Relaxed surfaces of Sn23O44 (P2/m)

Miller indices refer to the conventional cell with roughly a = 29.3 Å, b = 3.2 Å, c = 9.5 Å, beta = 88.9°. A slab's termination, or an adsorbate's site, needn't be the most stable one. Unless it was free, the lattice is the bulk crystal's, which may come from another functional.

A (100) slab (44 O and 23 Sn atoms), relaxed in r2SCAN with the first 52 atoms held:
67
Lattice="3.204 0 0 0 9.5292 0 0 0 42.8004" pbc="T T F"
O 0 8.386 11.444
O 0 3.62 11.468
O 1.602 1.241 11.968
O 1.602 5.995 11.99
Sn 0 0.317 12.896
Sn 0 5.078 12.919
O 1.602 4.158 13.841
O 1.602 8.924 13.824
O 0 1.773 14.355
O 0 6.545 14.361
Sn 1.602 2.692 15.285
Sn 1.602 7.469 15.283
O 0 3.616 16.21
O 0 8.389 16.208
O 1.602 1.236 16.738
O 1.602 6.005 16.733
Sn 0 0.315 17.664
Sn 0 5.081 17.657
O 1.602 4.159 18.584
O 1.602 8.921 18.587
O 0 1.777 19.114
O 0 6.539 19.112
Sn 1.602 2.701 20.037
Sn 1.602 7.46 20.038
O 0 3.622 20.963
O 0 8.384 20.961
O 1.602 1.24 21.488
O 1.602 6.002 21.491
Sn 0 0.316 22.411
Sn 0 5.08 22.418
O 1.602 4.156 23.342
O 1.602 8.925 23.337
O 0 1.771 23.867
O 0 6.544 23.865
Sn 1.602 2.692 24.792
Sn 1.602 7.468 24.79
O 0 3.616 25.714
O 0 8.387 25.72
O 1.602 6.003 26.234
O 1.602 1.236 26.251
Sn 0 0.314 27.179
Sn 0 5.082 27.156
O 1.602 4.166 28.085
O 1.602 8.92 28.107
O 0 1.774 28.631
O 0 6.541 28.607
Sn 1.602 2.721 29.545
Sn 1.602 7.44 29.542
O 0 3.622 30.489
O 0 8.381 30.476
O 1.602 1.275 31.023
O 1.602 6.029 31.02
O 1.602 0.971 7.081
Sn 0 0.392 8.139
Sn 0 5.056 8.077
O 1.602 4.094 9.031
O 1.602 8.794 8.976
O 0 1.77 9.615
O 0 6.487 9.62
Sn 1.602 2.718 10.542
Sn 1.602 7.437 10.523
Sn 0 0.314 31.888
Sn 0 5.099 32.01
O 1.602 8.924 32.922
O 0 1.503 33.615
Sn 1.602 0.508 34.659
O 0 9.527 35.748

A (30-1) slab (88 O and 46 Sn atoms), relaxed in r2SCAN with the first 54 atoms held:
134
Lattice="3.204 0 0 0 41.3133 0 0 0 27.0442" pbc="T T F"
O 0 34.669 11.5
O 0 4.2 11.841
Sn 1.602 5.505 11.839
O 0 6.81 11.843
Sn 0 8.869 11.844
O 0 10.927 11.836
Sn 1.602 12.234 11.836
O 0 13.54 11.839
Sn 0 15.599 11.837
O 0 17.659 11.826
Sn 1.602 18.966 11.827
O 0 20.273 11.835
Sn 0 22.335 11.837
O 0 24.394 11.832
Sn 1.602 25.71 11.809
O 0 27.014 11.84
O 0 38.777 11.841
Sn 1.602 40.103 11.836
O 0 0.086 11.862
Sn 0 2.143 11.857
Sn 0 29.135 11.872
Sn 0 36.747 11.872
O 1.602 8.868 13.149
O 1.602 15.599 13.144
O 1.602 22.338 13.147
O 1.602 2.144 13.16
O 1.602 36.676 13.167
O 1.602 5.495 13.9
O 1.602 12.226 13.895
O 1.602 18.95 13.884
O 1.602 25.732 13.877
O 1.602 40.07 13.897
O 0 0.821 15.21
Sn 1.602 2.129 15.218
O 0 3.436 15.218
Sn 0 5.495 15.207
O 0 7.555 15.205
Sn 1.602 8.86 15.209
O 0 10.167 15.208
Sn 0 12.225 15.201
O 0 14.284 15.201
Sn 1.602 15.589 15.205
O 0 16.894 15.204
Sn 0 18.951 15.187
O 0 21.008 15.182
Sn 1.602 22.305 15.208
O 0 23.631 15.203
Sn 0 25.661 15.172
Sn 0 33.273 15.172
O 0 35.394 15.205
Sn 1.602 36.698 15.235
O 0 38.014 15.212
Sn 0 40.073 15.207
O 0 27.739 15.544
O 1.602 32.613 6.926
O 1.602 25.757 7.139
O 1.602 5.364 7.164
O 1.602 12.19 7.157
O 1.602 18.969 7.151
Sn 0 32.634 8.096
O 0 0.706 8.189
O 0 30.463 8.215
O 0 3.244 8.316
Sn 0 5.415 8.333
O 0 7.551 8.296
O 0 10.065 8.304
Sn 0 12.216 8.325
O 0 14.345 8.302
O 0 16.854 8.306
Sn 0 19.007 8.318
O 0 21.127 8.3
O 0 23.64 8.304
Sn 0 25.812 8.306
O 0 27.935 8.288
Sn 1.602 1.995 8.537
Sn 1.602 8.818 8.537
Sn 1.602 15.61 8.534
Sn 1.602 22.404 8.534
Sn 1.602 29.221 8.515
Sn 0 39.818 8.462
O 0 34.668 8.789
O 1.602 32.596 9.601
O 1.602 5.447 9.778
O 1.602 12.213 9.776
O 1.602 18.967 9.772
O 1.602 25.729 9.755
O 1.602 40.145 9.768
Sn 1.602 34.574 10.106
O 1.602 2.072 10.529
O 1.602 8.842 10.533
O 1.602 15.587 10.533
O 1.602 22.317 10.533
O 1.602 29.155 10.507
O 1.602 36.688 10.532
O 1.602 5.508 16.512
O 1.602 12.252 16.511
O 1.602 19.023 16.515
O 1.602 25.719 16.512
O 1.602 33.253 16.537
O 1.602 40.09 16.511
Sn 1.602 27.833 16.939
O 1.602 2.128 17.272
O 1.602 8.881 17.268
O 1.602 15.647 17.266
O 1.602 22.263 17.276
O 1.602 36.679 17.289
O 1.602 29.812 17.443
O 0 27.74 18.256
Sn 1.602 5.484 18.51
Sn 1.602 12.277 18.507
Sn 1.602 19.099 18.507
Sn 1.602 33.186 18.529
Sn 1.602 40.004 18.51
Sn 0 22.59 18.582
Sn 0 2.088 18.726
O 0 4.24 18.738
O 0 6.75 18.743
Sn 0 8.879 18.719
O 0 11.029 18.74
O 0 13.544 18.748
Sn 0 15.68 18.711
O 0 17.851 18.728
Sn 0 36.596 18.738
O 0 38.768 18.74
O 0 41.28 18.744
O 0 31.945 18.829
O 0 34.472 18.756
O 0 20.389 18.855
Sn 0 29.773 18.948
O 1.602 2.126 19.893
O 1.602 8.905 19.887
O 1.602 15.73 19.881
O 1.602 36.651 19.906
O 1.602 29.795 20.118

A (301) slab (88 O and 46 Sn atoms), relaxed in r2SCAN:
134
Lattice="3.204 0 0 0 40.4301 0 0 0 27.8238" pbc="T T F"
O 0 24.836 6.754
O 0 31.695 7.076
O 0 38.451 7.284
O 0 4.788 7.536
O 0 11.588 7.805
Sn 1.602 24.881 7.928
O 1.602 22.685 8.06
O 1.602 26.996 8.08
O 1.602 29.51 8.157
Sn 1.602 31.664 8.241
Sn 0 28.266 8.393
O 1.602 33.774 8.415
Sn 1.602 38.42 8.448
O 1.602 20.148 8.533
Sn 0 21.523 8.508
O 1.602 36.28 8.466
O 1.602 0.105 8.637
O 1.602 2.611 8.714
Sn 1.602 4.749 8.698
Sn 0 35.03 8.725
O 1.602 6.861 8.904
O 1.602 9.368 8.939
Sn 0 1.355 8.962
Sn 1.602 11.521 8.969
Sn 0 8.12 9.209
O 1.602 13.592 9.3
Sn 0 14.893 9.285
O 0 24.759 9.367
O 0 31.558 9.689
O 0 38.343 9.896
O 0 4.66 10.149
O 0 11.324 10.41
O 0 28.225 10.382
O 0 21.135 10.509
Sn 1.602 19.731 10.618
O 0 18.428 10.678
O 0 34.943 10.71
O 0 1.272 10.95
O 0 8.013 11.203
O 0 14.813 11.412
Sn 0 24.762 11.466
O 1.602 26.137 11.513
Sn 1.602 28.161 11.706
Sn 0 31.542 11.726
O 1.602 30.193 11.76
O 1.602 32.85 11.833
Sn 0 38.289 11.921
O 1.602 36.961 11.977
Sn 1.602 34.908 12.056
O 1.602 39.603 12.055
O 1.602 3.268 12.234
Sn 0 4.589 12.168
Sn 1.602 1.215 12.294
O 1.602 5.901 12.318
Sn 0 11.295 12.412
Sn 1.602 7.938 12.543
O 1.602 9.985 12.525
O 1.602 12.612 12.566
O 1.602 19.392 12.643
Sn 1.602 14.641 12.699
O 1.602 16.751 12.725
Sn 0 18.007 12.788
O 0 28.043 13.01
O 0 34.848 13.314
O 0 1.164 13.563
O 0 7.884 13.818
O 0 31.453 13.803
O 0 14.671 14.021
O 0 38.241 14.006
O 0 4.53 14.26
O 0 11.276 14.509
O 0 18.081 14.814
Sn 0 28.117 15.036
O 1.602 29.373 15.098
Sn 1.602 31.484 15.125
O 1.602 26.733 15.181
O 1.602 33.513 15.258
O 1.602 36.14 15.299
Sn 1.602 38.187 15.281
Sn 0 34.829 15.411
Sn 1.602 4.479 15.53
O 1.602 40.223 15.506
O 1.602 2.427 15.589
Sn 0 1.106 15.656
O 1.602 6.521 15.768
O 1.602 9.164 15.847
Sn 1.602 11.216 15.768
Sn 0 7.836 15.902
O 1.602 13.275 15.991
Sn 0 14.582 16.098
O 1.602 15.931 16.064
Sn 1.602 17.963 16.118
O 1.602 19.988 16.311
Sn 0 21.363 16.358
O 0 31.312 16.412
O 0 38.112 16.621
O 0 4.422 16.874
O 0 11.181 17.114
O 0 27.697 17.146
Sn 1.602 26.394 17.206
O 0 24.99 17.314
O 0 17.9 17.442
O 0 34.801 17.414
O 0 1.034 17.675
O 0 7.781 17.927
O 0 14.566 18.135
O 0 21.365 18.457
Sn 0 31.232 18.538
O 1.602 32.533 18.524
Sn 0 38.004 18.615
Sn 0 4.339 18.862
Sn 1.602 34.604 18.855
O 1.602 36.757 18.885
O 1.602 39.264 18.92
Sn 1.602 0.946 19.126
O 1.602 3.084 19.11
Sn 0 11.094 19.099
O 1.602 5.589 19.187
Sn 0 24.602 19.316
O 1.602 25.976 19.29
Sn 1.602 7.704 19.376
O 1.602 9.844 19.358
O 1.602 12.351 19.409
Sn 0 17.858 19.431
Sn 1.602 14.46 19.583
O 1.602 16.615 19.666
O 1.602 19.129 19.744
O 1.602 23.44 19.764
Sn 1.602 21.243 19.896
O 0 34.537 20.019
O 0 0.907 20.288
O 0 7.674 20.539
O 0 14.429 20.747
O 0 21.288 21.07
